Relaxed point defects in Sn4TeSe3 (P213)

Each is one defect in a periodic cell, named by the atoms that it adds and removes. Nearby atoms may have rearranged, and its site needn't be the most stable one. Unless it was free, the lattice is the bulk crystal's, which may come from another functional.

One interstitial H atom (HSe24Sn32Te8, charge +1), loosely relaxed in r2SCAN+rVV10:
65
Lattice="12.325 0 0 0 12.325 0 0 0 12.325" pbc="T T T"
Se 8.55 0.684 0.005
Se 8.587 6.844 0.006
Se 2.43 11.585 0.051
Sn 5.837 6.515 0.273
Sn 8.821 9.55 0.299
Sn 8.855 3.396 0.381
Sn 11.826 5.86 0.353
Se 6.125 3.759 0.645
Se 12.306 8.57 0.726
H 2.521 5.232 1.365
Se 5.463 12.307 2.414
Se 11.608 12.312 2.417
Te 2.456 2.47 2.488
Te 3.657 8.559 2.554
Sn 8.897 12.056 2.565
Sn 11.854 2.717 2.731
Sn 6.384 9.733 2.766
Sn 2.775 11.877 2.768
Sn 5.871 3.545 3.357
Sn 9.508 5.73 3.372
Sn 0.377 8.915 3.435
Te 8.625 2.493 3.621
Se 6.801 6.128 3.721
Te 9.783 8.625 3.743
Sn 3.345 5.876 3.837
Se 0.664 6.173 3.795
Se 12.264 2.42 5.445
Se 6.167 9.915 5.477
Sn 3.449 9.708 5.803
Sn 0.307 12.02 5.82
Sn 6.541 0.315 5.87
Sn 3.506 3.376 5.962
Se 9.807 5.414 6.127
Se 3.77 0.693 6.185
Se 9.911 11.609 6.205
Se 3.889 6.981 6.305
Sn 9.684 2.691 6.366
Sn 0.185 5.796 6.497
Sn 6.695 6.401 6.478
Sn 9.591 8.916 6.667
Se 6.089 3.726 6.827
Se 12.316 8.533 6.898
Se 0.726 0.009 8.564
Se 6.899 0.02 8.616
Te 2.485 3.776 8.706
Sn 9.603 0.254 8.766
Te 3.77 9.937 8.752
Sn 3.384 0.561 8.909
Sn 12.065 2.56 8.885
Sn 6.687 9.611 8.922
Sn 3.007 6.763 9.001
Sn 5.709 3.462 9.56
Sn 8.94 6.591 9.584
Sn 0.265 8.683 9.609
Te 8.638 3.677 9.787
Se 5.523 6.216 9.814
Se 11.637 6.136 9.949
Te 9.872 9.825 9.868
Se 12.258 2.383 11.604
Se 6.266 9.864 11.65
Sn 2.653 2.595 11.863
Sn 5.834 0.256 11.992
Sn 12.015 11.964 12.016
Sn 2.566 8.866 12.106
Se 2.282 5.397 12.216

One interstitial H atom (HSe24Sn32Te8, charge -1), loosely relaxed in r2SCAN+rVV10:
65
Lattice="12.325 0 0 0 12.325 0 0 0 12.325" pbc="T T T"
Se 8.555 0.737 0.001
Se 8.626 6.889 0.013
Se 2.411 5.548 0.108
Sn 5.692 6.723 0.088
Se 2.42 11.779 0.085
Sn 11.959 5.831 0.327
Sn 8.974 9.533 0.311
Sn 8.748 3.469 0.453
Se 6.027 3.74 0.623
Se 12.075 8.567 0.797
Se 5.455 0.02 2.429
Se 11.597 0.022 2.383
Te 3.653 8.641 2.395
Te 2.387 2.535 2.539
Sn 8.896 12.055 2.525
Sn 6.393 9.757 2.748
Sn 11.791 2.749 2.757
Sn 2.758 11.954 2.815
Sn 5.795 3.576 3.302
Sn 9.508 5.695 3.409
Sn 3.354 5.911 3.483
Sn 0.316 8.876 3.469
Te 8.565 2.477 3.649
Se 0.656 6.149 3.743
Se 6.805 6.119 3.682
Te 9.722 8.602 3.807
Se 12.198 2.39 5.462
Se 6.126 9.845 5.463
Sn 6.495 0.246 5.847
Sn 3.415 9.505 5.8
Sn 0.312 12 5.837
Sn 3.598 3.398 5.94
Se 3.737 6.799 6.104
Se 3.776 0.672 6.183
Se 9.853 5.413 6.154
Se 9.927 11.56 6.192
Sn 9.621 2.719 6.395
Sn 6.481 6.45 6.415
Sn 0.292 5.76 6.478
Sn 9.568 8.866 6.723
Se 6.198 3.698 6.791
Se 12.311 8.507 6.851
Se 0.742 12.316 8.572
Se 6.91 12.316 8.594
Sn 9.623 0.285 8.719
Te 2.583 3.765 8.693
Te 3.761 9.861 8.714
Sn 12.216 2.613 8.849
Sn 3.419 0.51 8.914
Sn 6.68 9.584 8.971
Sn 5.884 3.314 9.51
Sn 8.978 6.612 9.63
Sn 0.295 8.746 9.557
Se 5.713 6.008 9.736
Te 8.792 3.679 9.842
Se 11.712 6.201 9.926
Te 9.882 9.874 9.869
Sn 3.1 6.732 9.984
H 4.074 7.669 11.331
Se 0.014 2.516 11.592
Se 6.326 9.885 11.689
Sn 2.76 2.862 11.948
Sn 5.844 0.299 12.003
Sn 12.036 12.137 11.972
Sn 2.315 9.069 12.113

One interstitial H atom (HSe24Sn32Te8, atomic moments summing to 0.5 μB), loosely relaxed in r2SCAN+rVV10:
65
Lattice="12.325 0 0 0 12.325 0 0 0 12.325" pbc="T T T"
Se 8.546 0.691 0.01
Se 8.587 6.849 0.007
Se 2.439 11.575 0.067
Sn 5.827 6.502 0.29
Sn 8.797 9.555 0.283
Sn 8.849 3.404 0.391
Sn 11.858 5.861 0.357
Se 6.113 3.75 0.645
Se 0.007 8.566 0.719
H 2.669 5.368 1.355
Se 5.46 12.295 2.434
Se 11.602 12.306 2.416
Te 2.442 2.452 2.494
Te 3.665 8.561 2.531
Sn 8.891 12.046 2.564
Sn 11.846 2.709 2.747
Sn 6.388 9.712 2.772
Sn 2.774 11.857 2.787
Sn 5.851 3.573 3.365
Sn 9.522 5.729 3.394
Sn 0.412 8.9 3.427
Te 8.61 2.49 3.628
Sn 3.352 5.838 3.684
Se 6.815 6.142 3.717
Te 9.804 8.626 3.746
Se 0.664 6.16 3.777
Se 12.258 2.404 5.459
Se 6.167 9.914 5.487
Sn 3.449 9.648 5.774
Sn 6.497 0.316 5.885
Sn 3.533 3.405 5.939
Sn 0.303 12.001 5.855
Se 9.827 5.427 6.142
Se 3.742 0.699 6.199
Se 3.828 6.913 6.249
Se 9.897 11.613 6.208
Sn 9.68 2.698 6.371
Sn 0.223 5.814 6.478
Sn 6.625 6.439 6.476
Sn 9.586 8.915 6.669
Se 6.101 3.745 6.849
Se 12.317 8.547 6.9
Se 0.709 0.007 8.588
Se 6.865 0.031 8.628
Te 2.494 3.757 8.715
Te 3.722 9.917 8.724
Sn 9.58 0.235 8.778
Sn 3.38 0.558 8.925
Sn 12.07 2.563 8.892
Sn 2.985 6.762 8.931
Sn 6.646 9.613 8.929
Sn 5.701 3.498 9.586
Sn 8.93 6.591 9.595
Sn 0.331 8.634 9.621
Te 8.637 3.675 9.793
Se 5.503 6.246 9.838
Se 11.647 6.115 9.949
Te 9.885 9.819 9.872
Se 12.274 2.395 11.616
Se 6.236 9.872 11.656
Sn 2.675 2.633 11.879
Sn 5.822 0.263 12.009
Sn 12.034 11.967 12.009
Sn 2.595 8.844 12.071
Se 2.314 5.423 12.203
